Relaxed crystal structures

InBO3 (P6322), relaxed in HSE06:
{"group": "P6_322", "cell": {"a": 4.791, "c": 5.34}, "sites": [["In", "2c", "1/3", "2/3", 0.25], ["B", "2a", 0, 0, 0], ["O", "6g", 0.2866, 0, 0]]}

InBO3 (P-31c), relaxed in HSE06:
{"group": "P-31c", "cell": {"a": 4.811, "c": 10.521}, "sites": [["In", "2b", 0, 0, 0], ["In", "2c", "1/3", "2/3", 0.25], ["B", "4f", "2/3", "1/3", 0.121], ["O", "12i", 0.9532, 0.3356, 0.1231]]}

InAlO3 (R3c), relaxed in HSE06:
{"group": "R3c", "cell": {"a": 5.129, "c": 13.353}, "sites": [["In", "6a", 0, 0, 0.287], ["Al", "6a", 0, 0, 0.0067], ["O", "18b", 0.0656, 0.344, 0.0785]]}

InAlO3 (Pna21), relaxed in HSE06:
{"group": "Pna2_1", "cell": {"a": 5.174, "b": 9.024, "c": 9.645}, "sites": [["In", "4a", 0.7015, 0.8451, 0.0147], ["In", "4a", 0.6917, 0.4421, 1], ["Al", "4a", 0.2149, 0.3513, 0.786], ["Al", "4a", 0.8457, 0.6571, 0.7121], ["O", "4a", 0.3518, 0.8459, 0.8943], ["O", "4a", 0.014, 0.4981, 0.6504], ["O", "4a", 0.5295, 0.6903, 0.6502], ["O", "4a", 0.5596, 0.661, 0.1327], ["O", "4a", 0.8949, 0.3096, 0.8593], ["O", "4a", 0.3525, 0.4885, 0.8949]]}

InAlO3 (Pnma), relaxed in HSE06:
{"group": "Pnma", "cell": {"a": 14.17, "b": 3.298, "c": 5.067}, "sites": [["In", "4c", 0.1721, 0.25, 0.0968], ["Al", "4c", 0.4192, 0.25, 0.0534], ["O", "4c", 0.0556, 0.25, 0.4108], ["O", "4c", 0.3012, 0.25, 0.8771], ["O", "4c", 0.3823, 0.25, 0.3827]]}
